Relaxed structures from a DFT study of these cases:
- tetrakis(ethylmethylamido)hafnium adsorbed on a full inhibitor layer of butanethiol (bound by BuSH → C4H9S* + ½ H2; 5.7 per nm²) on bare Ru(0001)
- the reaction Hf(NEtMe)4 → C12H31HfN4* + H* (by C-H scission; Hf(NEtMe)4 = tetrakis(ethylmethylamido)hafnium) at a full inhibitor layer of butanethiol (bound by BuSH → C4H9S* + ½ H2; 5.7 per nm²) on bare Ru(0001)
- the reaction [C4H9S]* + Hf(NEtMe)4 → NEtMe* + [C4H9S]Hf(NEtMe)3 (Hf(NEtMe)4 = tetrakis(ethylmethylamido)hafnium) at a full inhibitor layer of butanethiol (bound by BuSH → C4H9S* + ½ H2; 5.7 per nm²) on bare Ru(0001)
- the reaction Hf(NEtMe)4 → Hf(NEtMe)3* + NEtMe* (Hf(NEtMe)4 = tetrakis(ethylmethylamido)hafnium) at a full inhibitor layer of butanethiol (bound by BuSH → C4H9S* + ½ H2; 5.7 per nm²) on bare Ru(0001)
- tetrakis(ethylmethylamido)hafnium adsorbed on a full inhibitor layer of butanethiol (bound by BuSH → C4H9S* + ½ H2; 5.7 per nm²), less one molecule per cell, on bare Ru(0001)
- the reaction Hf(NEtMe)4 → C12H31HfN4* + H* (by C-H scission; Hf(NEtMe)4 = tetrakis(ethylmethylamido)hafnium) at a full inhibitor layer of butanethiol (bound by BuSH → C4H9S* + ½ H2; 5.7 per nm²), less one molecule per cell, on bare Ru(0001)
- the reaction Hf(NEtMe)4 → Hf(NEtMe)3* + NEtMe* (Hf(NEtMe)4 = tetrakis(ethylmethylamido)hafnium) at a full inhibitor layer of butanethiol (bound by BuSH → C4H9S* + ½ H2; 5.7 per nm²), less one molecule per cell, on bare Ru(0001)
- the reaction [C4H9S]* + Hf(NEtMe)4 → NEtMe* + [C4H9S]Hf(NEtMe)3 (Hf(NEtMe)4 = tetrakis(ethylmethylamido)hafnium) at a full inhibitor layer of butanethiol (bound by BuSH → C4H9S* + ½ H2; 5.7 per nm²), less one molecule per cell, on bare Ru(0001)

They can include metastable forms and reference structures, such as a clean host or a free molecule. Learned potentials proposed many of the starting structures, and made any amorphous part.

A slab (C48H113HfN4Ru100S9), relaxed in r2SCAN+rVV10 with the first 50 atoms held:
275
Lattice="13.485 0 0 -6.7425 11.6784 0 0 0 35" pbc="T T F"
Ru 0 1.557 6
Ru 2.697 1.557 6
Ru 5.394 1.557 6
Ru 8.091 1.557 6
Ru 10.788 1.557 6
Ru -1.349 3.893 6
Ru 1.348 3.893 6
Ru 4.045 3.893 6
Ru 6.742 3.893 6
Ru 9.439 3.893 6
Ru -2.697 6.229 6
Ru 0 6.229 6
Ru 2.697 6.229 6
Ru 5.394 6.229 6
Ru 8.091 6.229 6
Ru -4.046 8.564 6
Ru -1.349 8.564 6
Ru 1.348 8.564 6
Ru 4.045 8.564 6
Ru 6.742 8.564 6
Ru -5.394 10.9 6
Ru -2.697 10.9 6
Ru 0 10.9 6
Ru 2.697 10.9 6
Ru 5.394 10.9 6
Ru 1.348 0.779 8.126
Ru 4.045 0.779 8.126
Ru 6.742 0.779 8.126
Ru 9.439 0.779 8.126
Ru 12.136 0.779 8.126
Ru 0 3.114 8.126
Ru 2.697 3.114 8.126
Ru 5.394 3.114 8.126
Ru 8.091 3.114 8.126
Ru 10.788 3.114 8.126
Ru -1.349 5.45 8.126
Ru 1.348 5.45 8.126
Ru 4.045 5.45 8.126
Ru 6.742 5.45 8.126
Ru 9.439 5.45 8.126
Ru -2.697 7.786 8.126
Ru 0 7.786 8.126
Ru 2.697 7.786 8.126
Ru 5.394 7.786 8.126
Ru 8.091 7.786 8.126
Ru -4.046 10.121 8.126
Ru -1.349 10.121 8.126
Ru 1.348 10.121 8.126
Ru 4.045 10.121 8.126
Ru 6.742 10.121 8.126
Ru 2.691 1.568 10.249
Ru 5.388 1.556 10.237
Ru 8.088 1.552 10.238
Ru 10.784 1.559 10.238
Ru -1.357 3.895 10.248
Ru 1.357 3.884 10.25
Ru 6.734 3.9 10.245
Ru -2.701 6.234 10.232
Ru -0.008 6.221 10.231
Ru 8.09 6.23 10.242
Ru -4.051 8.569 10.24
Ru -1.347 8.558 10.241
Ru 1.356 8.555 10.246
Ru 4.052 8.565 10.235
Ru -2.707 10.902 10.239
Ru 0.003 10.905 10.243
Ru 2.703 10.9 10.231
Ru 0.01 1.554 10.258
Ru 4.042 3.893 10.255
Ru 9.445 3.896 10.251
Ru 2.698 6.23 10.258
Ru 5.399 6.239 10.253
Ru 6.737 8.571 10.268
Ru -5.392 10.903 10.264
Ru 5.398 10.9 10.258
Ru 1.353 0.784 12.343
Ru 4.053 0.774 12.294
Ru 6.773 0.773 12.314
Ru 9.434 0.77 12.292
Ru 12.128 0.781 12.315
Ru -0.006 3.137 12.319
Ru 5.398 3.094 12.312
Ru 8.072 3.149 12.295
Ru 10.776 3.113 12.317
Ru -1.336 5.438 12.303
Ru 4.047 5.422 12.315
Ru 9.411 5.435 12.323
Ru 1.334 5.476 12.295
Ru 6.756 5.462 12.285
Ru -2.678 7.746 12.309
Ru 0.006 7.794 12.314
Ru 2.704 7.771 12.322
Ru 5.429 7.77 12.349
Ru 8.086 7.776 12.319
Ru -4.02 10.119 12.328
Ru -1.338 10.116 12.298
Ru 1.343 10.129 12.31
Ru 4.044 10.114 12.314
Ru 6.748 10.174 12.35
Ru 2.687 3.145 12.353
S 5.368 1.496 14.046
S -4.028 8.49 14.02
S 4.025 8.569 14.022
S 0.018 9.32 14.033
S 10.66 1.567 14.065
S -0.165 4.612 14.124
S 3.597 4.288 14.294
S 8.489 4.408 14.255
S -5.873 11.318 14.319
H 6.221 4.662 15.134
H 7.082 6.211 15.122
H 2.078 5.997 15.2
H -0.071 1.637 15.312
H -2.216 4.245 15.296
H 8.669 1.376 15.372
C 7.176 5.147 15.358
H 3.532 1.693 15.519
C -0.039 0.594 15.631
C 9.72 1.238 15.638
C -1.209 4.484 15.641
C 2.851 5.344 15.611
H 12.422 0.219 15.682
C 4.532 1.282 15.678
H 4.441 0.2 15.813
H 9.899 0.174 15.821
C -4.525 8.253 15.777
H 7.893 8.491 15.787
C 3.812 8.847 15.835
C 0.167 9.125 15.846
H 3.704 5.959 15.92
H -1.613 6.57 15.879
H 3.17 9.728 15.903
H 9.091 7.183 15.963
H 0.995 8.431 16.006
H 5.717 9.8 15.975
H -0.304 11.194 16.048
H -0.813 3.637 16.208
H 3.266 7.984 16.221
H -0.756 8.636 16.162
H 1.372 10.826 16.357
H 1.394 4.051 16.517
C -1.164 5.755 16.46
H 5.712 8.123 16.481
C 5.14 9.056 16.532
H -3.868 10.158 16.497
C 0.354 10.467 16.529
H 5.258 3.044 16.645
H 9.894 3.133 16.61
H -0.12 6.036 16.639
H -2.7 8.865 16.735
H 1.722 0.779 16.847
C 5.253 1.962 16.822
C 10.134 2.087 16.817
C 2.354 4.511 16.778
C 7.614 4.916 16.796
C -3.767 9.103 16.773
H 6.302 1.646 16.852
H 8.668 5.201 16.896
C 0.692 0.415 16.952
H 11.216 2.031 16.958
H 3.049 3.684 16.958
H 7.572 3.844 17.024
H -5.971 11.024 17.18
H -2.964 5.564 17.629
H 6.856 6.762 17.57
H 5.742 5.419 17.746
C -1.883 5.586 17.8
C 6.802 5.697 17.82
H -0.052 2.2 17.894
H 1.652 6.245 17.85
H 8.346 1.705 17.953
C 4.965 9.489 17.989
C 0.059 10.405 18.024
H 4.313 10.372 18.02
C 0.017 1.13 18.12
C 9.431 1.647 18.099
H 3.509 1.877 18.072
C 2.227 5.334 18.057
H 12.472 0.769 18.219
C 4.577 1.646 18.153
H -1.63 4.609 18.227
C -4.307 8.874 18.185
H 8.098 9.072 18.179
H -0.986 10.11 18.161
H 4.64 0.57 18.336
H 9.653 0.59 18.295
H 3.225 5.673 18.359
H -1.69 7.67 18.369
H -4.198 7.815 18.446
H 0.915 8.438 18.368
H 5.931 9.817 18.387
H 0.152 11.411 18.45
H 3.451 8.011 18.503
H 2.01 9.778 18.705
C -1.533 6.679 18.799
C 0.971 9.45 18.775
H 0.584 4.215 18.921
H 5.094 7.549 18.935
C 4.4 8.391 18.882
H -3.709 10.8 18.968
H 9.605 3.547 19.122
H -0.482 6.613 19.092
H 5.06 3.489 19.183
C 1.581 4.565 19.2
C 7.31 5.488 19.24
C -3.635 9.744 19.236
C 5.174 2.411 19.324
C 9.838 2.494 19.297
H 8.353 5.806 19.328
H -2.577 9.497 19.34
C 0.751 0.93 19.439
H 1.797 1.235 19.359
H 6.244 2.202 19.426
H 10.914 2.419 19.481
H 2.177 3.688 19.466
H 7.263 4.435 19.527
H -2.138 6.61 19.707
H -6.004 11.557 19.739
H 0.71 9.391 19.834
H 4.229 8.746 19.9
H 6.728 6.057 19.968
H 1.48 5.183 20.095
H 0.297 1.513 20.244
H 9.322 2.18 20.206
H -4.093 9.619 20.219
H 4.691 2.145 20.267
H 7.411 8.618 20.409
H 3.069 11.052 20.417
H 4.409 6.112 20.802
H 11.745 0.523 21.037
H 6.195 9.774 20.959
C 6.774 8.894 21.25
H 0.8 11.534 21.242
H 6.072 8.067 21.4
H 2.5 9.694 21.372
C 2.813 10.741 21.445
H 4.91 4.607 21.595
H 3.239 5.151 21.713
C 4.276 5.491 21.693
C 1.636 11.576 21.946
C 11.471 0.38 22.095
H 8.655 0.947 22.068
H 2.055 7.17 22.198
H -5.227 10.02 22.326
N 3.996 10.821 22.281
H 10.902 1.269 22.404
C 7.588 9.161 22.503
H 12.398 0.37 22.677
H 8.251 8.301 22.704
H 1.292 11.208 22.915
C 4.634 6.271 22.956
H 5.714 6.449 22.981
N 3.963 7.549 23.082
C 2.518 7.446 23.156
H 2.08 8.408 23.453
Hf 4.698 9.393 23.557
N 6.745 9.417 23.655
H 4.408 5.638 23.833
H 2.198 6.706 23.907
H -5.315 10.615 24.665
H 10.288 0.225 24.804
C 7.539 9.728 24.827
H 8.213 8.899 25.092
N 4.072 9.961 25.419
H 3.932 7.186 25.747
H 6.896 9.93 25.686
C 3.567 11.292 25.708
H 5.602 7.739 25.922
H 2.544 11.257 26.113
C 4.613 7.743 26.393
H 10.934 0.128 26.454
C 4.117 9.159 26.627
H 3.118 9.12 27.091
H 4.699 7.209 27.34
H 4.768 9.653 27.369

A slab (C48H113HfN4Ru100S9), relaxed in r2SCAN+rVV10 with the first 50 atoms held:
275
Lattice="13.485 0 0 -6.7425 11.6784 0 0 0 35" pbc="T T F"
Ru 0 1.557 6
Ru 2.697 1.557 6
Ru 5.394 1.557 6
Ru 8.091 1.557 6
Ru 10.788 1.557 6
Ru -1.349 3.893 6
Ru 1.348 3.893 6
Ru 4.045 3.893 6
Ru 6.742 3.893 6
Ru 9.439 3.893 6
Ru -2.697 6.229 6
Ru 0 6.229 6
Ru 2.697 6.229 6
Ru 5.394 6.229 6
Ru 8.091 6.229 6
Ru -4.046 8.564 6
Ru -1.349 8.564 6
Ru 1.348 8.564 6
Ru 4.045 8.564 6
Ru 6.742 8.564 6
Ru -5.394 10.9 6
Ru -2.697 10.9 6
Ru 0 10.9 6
Ru 2.697 10.9 6
Ru 5.394 10.9 6
Ru 1.348 0.779 8.126
Ru 4.045 0.779 8.126
Ru 6.742 0.779 8.126
Ru 9.439 0.779 8.126
Ru 12.136 0.779 8.126
Ru 0 3.114 8.126
Ru 2.697 3.114 8.126
Ru 5.394 3.114 8.126
Ru 8.091 3.114 8.126
Ru 10.788 3.114 8.126
Ru -1.349 5.45 8.126
Ru 1.348 5.45 8.126
Ru 4.045 5.45 8.126
Ru 6.742 5.45 8.126
Ru 9.439 5.45 8.126
Ru -2.697 7.786 8.126
Ru 0 7.786 8.126
Ru 2.697 7.786 8.126
Ru 5.394 7.786 8.126
Ru 8.091 7.786 8.126
Ru -4.046 10.121 8.126
Ru -1.349 10.121 8.126
Ru 1.348 10.121 8.126
Ru 4.045 10.121 8.126
Ru 6.742 10.121 8.126
Ru 2.691 1.569 10.249
Ru 5.388 1.556 10.235
Ru 8.089 1.552 10.24
Ru 10.782 1.56 10.239
Ru 1.358 3.881 10.249
Ru 6.734 3.899 10.245
Ru -2.701 6.234 10.234
Ru -0.009 6.223 10.23
Ru 8.09 6.229 10.241
Ru -4.051 8.571 10.24
Ru -1.346 8.557 10.243
Ru 1.356 8.553 10.249
Ru 4.053 8.565 10.236
Ru -2.708 10.902 10.237
Ru 0.006 10.905 10.243
Ru 2.704 10.901 10.234
Ru 0.011 1.556 10.258
Ru -1.359 3.894 10.25
Ru 4.041 3.892 10.254
Ru 9.447 3.896 10.252
Ru 2.698 6.232 10.257
Ru 5.399 6.242 10.252
Ru 6.736 8.573 10.272
Ru -5.39 10.903 10.265
Ru 5.399 10.899 10.257
Ru 1.356 0.784 12.34
Ru 4.056 0.772 12.291
Ru 6.772 0.773 12.313
Ru 9.436 0.769 12.294
Ru 12.128 0.782 12.313
Ru -0.005 3.141 12.319
Ru 5.398 3.095 12.311
Ru 10.776 3.113 12.321
Ru 8.075 3.153 12.297
Ru -1.336 5.439 12.305
Ru 4.047 5.42 12.313
Ru 9.41 5.433 12.325
Ru 1.334 5.479 12.292
Ru 6.753 5.467 12.279
Ru -2.679 7.747 12.311
Ru 0.007 7.793 12.317
Ru 2.706 7.771 12.327
Ru 8.088 7.774 12.317
Ru -4.019 10.12 12.329
Ru -1.338 10.118 12.296
Ru 1.346 10.132 12.311
Ru 4.047 10.114 12.317
Ru 2.685 3.144 12.353
Ru 5.427 7.77 12.352
Ru 6.75 10.178 12.353
S 5.371 1.496 14.047
S -4.036 8.492 14.024
S 4.027 8.569 14.035
S 0.014 9.323 14.032
S 10.664 1.56 14.073
S -0.172 4.614 14.129
S 3.587 4.288 14.291
S 8.485 4.405 14.267
S -5.849 11.345 14.328
H 6.169 4.611 15.011
H 6.983 6.186 15.035
H 2.077 6.009 15.191
H 8.651 1.282 15.337
H 0.101 1.743 15.266
H -2.23 4.205 15.271
C 7.095 5.125 15.283
H 3.514 1.666 15.499
C 0.044 0.709 15.612
C 9.701 1.202 15.63
C -1.231 4.453 15.631
C 2.852 5.357 15.603
H 12.476 0.424 15.653
C 4.51 1.245 15.66
H 7.831 8.482 15.739
H 4.41 0.161 15.766
H 9.93 0.153 15.838
C -4.589 8.242 15.763
C 3.8 8.864 15.847
C 0.128 9.085 15.844
H 3.708 5.972 15.897
H -1.65 6.534 15.891
H 9.021 7.17 15.943
H 3.036 9.644 15.894
H 5.533 10.099 15.913
H 0.94 8.37 16
H -0.81 8.605 16.131
H -0.314 11.156 16.113
H -0.832 3.602 16.19
H 3.39 7.946 16.272
H 1.355 10.753 16.415
H 9.778 3.133 16.537
H 1.405 4.07 16.528
C -1.221 5.71 16.474
H 5.803 8.473 16.494
C 5.088 9.303 16.514
H -3.948 10.143 16.504
C 0.331 10.402 16.57
H 5.229 2.979 16.678
H -0.187 5.991 16.704
C 5.22 1.894 16.828
C 10.039 2.103 16.796
C 2.361 4.543 16.784
C 7.426 4.926 16.752
H -2.788 8.849 16.769
C -3.857 9.088 16.781
H 1.781 0.813 16.873
H 6.268 1.574 16.859
C 0.732 0.507 16.952
H 11.115 2.088 16.986
H 3.062 3.725 16.985
H 7.511 3.854 16.966
H 8.411 5.357 16.967
H -5.995 11.116 17.196
H 6.246 6.602 17.387
H -3.072 5.463 17.542
H 5.428 5.064 17.551
C 6.398 5.558 17.682
H 0.062 2.347 17.844
C -2.002 5.506 17.772
H 1.646 6.301 17.805
H 8.213 1.691 17.859
C 2.218 5.396 18.042
C 4.873 9.775 17.955
H 4.064 10.516 17.967
H 12.489 0.982 18.144
C 0.058 1.277 18.085
C 4.532 1.541 18.143
C 9.29 1.696 18.063
H 3.467 1.787 18.062
C 0.033 10.291 18.063
H -1.752 4.525 18.194
C -4.421 8.864 18.184
H 7.984 9.066 18.174
H -1.031 10.068 18.19
H 4.581 0.458 18.286
H 9.549 0.664 18.333
H 3.212 5.743 18.349
H 0.676 8.238 18.339
H 5.768 10.307 18.294
H -1.868 7.582 18.388
H -4.316 7.806 18.451
H 0.202 11.265 18.536
H 3.723 8.043 18.62
H 1.932 9.435 18.649
C -1.726 6.584 18.809
C 0.866 9.227 18.76
H 0.556 4.308 18.909
C 4.571 8.653 18.94
H 9.331 3.658 18.977
H 5.434 7.99 19.037
H -3.83 10.792 18.964
C 6.837 5.493 19.137
C 9.589 2.627 19.229
C 1.554 4.654 19.192
H -0.695 6.523 19.165
C -3.744 9.737 19.23
C 5.125 2.253 19.349
H 4.994 3.335 19.264
H 7.773 6.043 19.273
H -2.682 9.498 19.316
C 0.716 1.055 19.44
H 1.779 1.304 19.41
H 6.197 2.055 19.438
H 10.653 2.606 19.483
H 2.138 3.774 19.478
H 7.018 4.463 19.45
H 0.631 0.009 19.749
H -2.385 6.492 19.677
H 6.094 5.921 19.814
H 0.644 9.176 19.828
H 4.34 9.05 19.932
H 9.028 2.347 20.123
H 1.452 5.286 20.075
H 0.252 1.668 20.215
H -4.186 9.605 20.218
H 4.649 1.932 20.278
H 2.663 10.83 20.341
H 11.446 0.302 20.448
H 3.752 6.53 20.949
H 7.327 9.606 21.005
H 8.226 7.285 21.053
C 2.584 10.666 21.428
C 11.327 0.339 21.544
H 4.217 4.924 21.543
H 6.101 8.452 21.483
H 0.554 11.435 21.458
H 2.277 9.622 21.556
H 10.808 1.279 21.782
C 3.734 5.866 21.817
C 7.038 8.925 21.824
H 8.515 0.953 21.9
H 12.328 0.401 21.98
C 8.097 7.839 21.984
N 3.889 10.845 22.037
C 1.498 11.579 21.992
H 2.692 5.642 22.051
H -4.421 8.268 22.252
H -5.206 11.116 22.736
H 5.505 6.629 22.77
H 7.811 7.137 22.771
C 4.441 6.517 23.004
N 6.762 9.677 23.036
H 1.812 7.481 23.133
H 1.331 11.368 23.051
N 3.911 7.816 23.367
Hf 4.776 9.666 23.438
C -5.61 10.457 23.522
H 4.387 5.833 23.869
C 2.558 7.763 23.889
H -4.778 9.838 23.885
H 10.424 0.72 24.341
H 2.258 8.746 24.276
H -5.936 11.087 24.352
H 2.47 7.049 24.724
N 4.478 10.658 25.207
C 10.641 0.303 25.326
H 11.32 0.995 25.849
H 9.699 0.287 25.897
H 6.364 8.777 25.851
H 4.775 8.002 25.957
C 5.436 8.734 26.431
C 4.78 10.102 26.512
H 3.861 10.033 27.121
H 5.446 10.791 27.058
H 5.685 8.364 27.426

A slab (C44H104HfN4Ru100S8), relaxed in r2SCAN+rVV10 with the first 50 atoms held:
261
Lattice="13.485 0 0 -6.7425 11.6784 0 0 0 35" pbc="T T F"
Ru 0 1.557 6
Ru 2.697 1.557 6
Ru 5.394 1.557 6
Ru 8.091 1.557 6
Ru 10.788 1.557 6
Ru -1.349 3.893 6
Ru 1.348 3.893 6
Ru 4.045 3.893 6
Ru 6.742 3.893 6
Ru 9.439 3.893 6
Ru -2.697 6.229 6
Ru 0 6.229 6
Ru 2.697 6.229 6
Ru 5.394 6.229 6
Ru 8.091 6.229 6
Ru -4.046 8.564 6
Ru -1.349 8.564 6
Ru 1.348 8.564 6
Ru 4.045 8.564 6
Ru 6.742 8.564 6
Ru -5.394 10.9 6
Ru -2.697 10.9 6
Ru 0 10.9 6
Ru 2.697 10.9 6
Ru 5.394 10.9 6
Ru 1.348 0.779 8.126
Ru 4.045 0.779 8.126
Ru 6.742 0.779 8.126
Ru 9.439 0.779 8.126
Ru 12.136 0.779 8.126
Ru 0 3.114 8.126
Ru 2.697 3.114 8.126
Ru 5.394 3.114 8.126
Ru 8.091 3.114 8.126
Ru 10.788 3.114 8.126
Ru -1.349 5.45 8.126
Ru 1.348 5.45 8.126
Ru 4.045 5.45 8.126
Ru 6.742 5.45 8.126
Ru 9.439 5.45 8.126
Ru -2.697 7.786 8.126
Ru 0 7.786 8.126
Ru 2.697 7.786 8.126
Ru 5.394 7.786 8.126
Ru 8.091 7.786 8.126
Ru -4.046 10.121 8.126
Ru -1.349 10.121 8.126
Ru 1.348 10.121 8.126
Ru 4.045 10.121 8.126
Ru 6.742 10.121 8.126
Ru 5.388 1.559 10.238
Ru 8.094 1.551 10.245
Ru 10.788 1.559 10.235
Ru -1.359 3.891 10.243
Ru 6.737 3.9 10.248
Ru -2.706 6.243 10.232
Ru -0.006 6.225 10.233
Ru -4.046 8.569 10.236
Ru 4.053 8.563 10.234
Ru -5.389 10.908 10.25
Ru -2.7 10.906 10.234
Ru 0.004 10.906 10.248
Ru 2.704 10.904 10.236
Ru 0.005 1.544 10.257
Ru 2.684 1.561 10.258
Ru 1.359 3.883 10.253
Ru 4.042 3.889 10.258
Ru 9.446 3.896 10.254
Ru 2.698 6.229 10.263
Ru 5.399 6.234 10.251
Ru 8.093 6.231 10.253
Ru -1.356 8.557 10.257
Ru 1.355 8.556 10.252
Ru 6.744 8.565 10.259
Ru 5.394 10.901 10.264
Ru 1.351 0.776 12.301
Ru 4.031 0.768 12.315
Ru 6.782 0.778 12.316
Ru 9.457 0.767 12.31
Ru 0.011 3.114 12.315
Ru 5.408 3.1 12.318
Ru 10.788 3.099 12.326
Ru 8.086 3.157 12.307
Ru -1.353 5.447 12.292
Ru 4.041 5.418 12.324
Ru 9.426 5.425 12.322
Ru 1.324 5.47 12.307
Ru 6.745 5.466 12.284
Ru -2.698 7.766 12.329
Ru 0.002 7.799 12.323
Ru 2.699 7.768 12.325
Ru 5.43 7.767 12.339
Ru 8.071 7.793 12.335
Ru -4.04 10.137 12.305
Ru -1.341 10.117 12.306
Ru 1.345 10.133 12.317
Ru 4.048 10.119 12.318
Ru 6.761 10.161 12.286
Ru 12.181 0.748 12.353
Ru 2.698 3.138 12.366
S 5.375 1.5 14.038
S 4.065 8.556 14.01
S 0.013 9.329 14.049
S 10.733 1.548 14.087
S -0.163 4.622 14.058
S -4.094 8.637 14.069
S 3.568 4.288 14.32
S 8.624 4.371 14.265
H 6.921 6.127 14.68
H -4.315 11.429 14.901
H -5.897 10.724 15.045
C 7.326 5.271 15.241
H 2.32 6.183 15.214
H 8.733 1.463 15.379
H 6.513 4.566 15.426
H -1.954 4.022 15.459
H 5.081 10.699 15.459
H 3.674 1.803 15.646
C 2.585 5.194 15.599
C -4.941 10.829 15.575
C 9.769 1.256 15.659
C 4.67 1.365 15.741
C -0.995 4.486 15.688
H -1.765 6.477 15.688
C -4.307 9.465 15.735
H 9.875 0.183 15.834
H 1.667 4.628 15.755
C 4.088 8.846 15.83
H 4.566 0.291 15.923
H 1.495 1.856 15.92
C 0.087 9.135 15.878
H -0.069 1.101 16.122
H 0.828 8.354 16.064
H 3.073 9.177 16.071
H 6.122 9.461 16.133
H -0.182 11.238 16.093
H -0.896 8.753 16.167
H -3.297 9.526 16.156
C 5.119 9.896 16.206
H -0.397 3.799 16.295
C -1.163 5.837 16.346
H 8.831 6.407 16.253
H 4.267 7.876 16.3
H -4.908 8.786 16.348
H -0.184 6.32 16.449
H 1.455 10.711 16.372
C 8 5.739 16.518
C 0.901 1.246 16.608
H 5.55 3.127 16.57
H 10.092 3.146 16.584
C 0.41 10.449 16.564
H 4.349 5.742 16.702
H 6.507 1.675 16.815
C 5.482 2.061 16.81
C 10.21 2.09 16.843
C 3.38 5.266 16.889
C -5.164 11.585 16.878
H 8.454 4.869 17.011
H 6.564 7.272 17.006
H 11.272 1.929 17.06
H 3.603 4.25 17.234
H 2.539 0.064 17.384
H 0.745 1.815 17.528
C 7.067 6.431 17.501
H -2.797 5.229 17.599
C 4.883 10.471 17.601
H -5.773 10.981 17.562
C -1.823 5.712 17.716
H 2.494 7.061 17.667
H 3.835 10.781 17.675
H 5.472 11.387 17.71
H 8.313 1.883 17.825
H 6.277 5.731 17.796
H -2.603 7.73 17.779
C 2.634 6.021 17.984
C 9.373 1.799 18.088
H 1.627 5.599 18.096
C 0.143 10.425 18.069
C 4.85 1.885 18.19
H 3.815 2.247 18.159
H -0.906 10.149 18.243
H 4.786 0.815 18.422
H 9.527 0.763 18.408
H -1.225 5.047 18.352
C -2 7.059 18.399
H 8.546 7.684 18.471
H 0.955 8.45 18.5
H 0.262 11.441 18.46
H -1.037 7.544 18.572
C 7.817 6.913 18.734
H 4.623 8.596 18.676
H 6.267 9.231 18.71
C 5.212 9.515 18.738
H 2.106 9.765 18.72
C 1.056 9.482 18.842
H 9.408 3.774 18.985
H 5.714 3.674 19.059
C 9.685 2.747 19.239
H 8.371 6.088 19.192
H 4.386 6.348 19.219
C 5.62 2.608 19.286
C 3.362 5.98 19.321
H 6.63 2.204 19.39
H -2.502 6.959 19.363
H -3.415 9.442 19.37
H -0.085 0.324 19.502
H 10.752 2.745 19.472
H 7.155 7.33 19.494
H 3.42 4.957 19.703
H 5.02 9.969 19.713
H -3.6 11.181 19.687
H -0.05 2.068 19.81
H -4.983 10.106 19.843
H 0.827 9.498 19.91
C -3.901 10.18 20.029
H 9.142 2.471 20.146
H 2.862 6.593 20.075
C -0.277 1.094 20.252
H 5.125 2.514 20.255
H -1.395 11.362 20.412
H 12.142 1.075 20.489
H -1.759 8.991 21.125
H 1.631 0.81 21.197
H -3.854 7.114 21.186
H 5.456 7.298 21.194
H 7.402 5.992 21.383
N -3.607 9.941 21.429
C 0.576 0.847 21.492
C -1.385 11.084 21.467
C -2.195 9.814 21.722
H -0.342 10.942 21.761
H 4.953 0.243 22.041
H 9.729 5.608 22.117
C 9.322 6.621 22.11
C 5.768 7.824 22.11
H 5.311 8.816 22.081
H 0.478 1.705 22.178
C 7.807 6.591 22.214
N 7.212 7.914 22.206
N -6.496 11.302 22.2
H 4.857 11.416 22.32
Hf -5.292 9.691 22.539
H -2.093 9.525 22.773
H -3.709 7.166 22.945
H 5.331 7.276 22.959
C 5.755 11.392 22.954
H 7.511 6.053 23.133
H 3.165 0.24 23.554
H 12.478 0.615 23.587
H 5.646 10.531 23.624
H 1.632 0.707 24.297
C 2.641 0.348 24.508
N -4.711 9.619 24.501
H 8.222 7.605 24.763
H 3.162 1.111 25.089
C -4.8 8.422 25.317
C -4.135 10.711 25.267
H -3.111 10.442 25.575
H -3.807 8.085 25.655
H 8.081 8.596 26.219
H -4.701 10.849 26.203
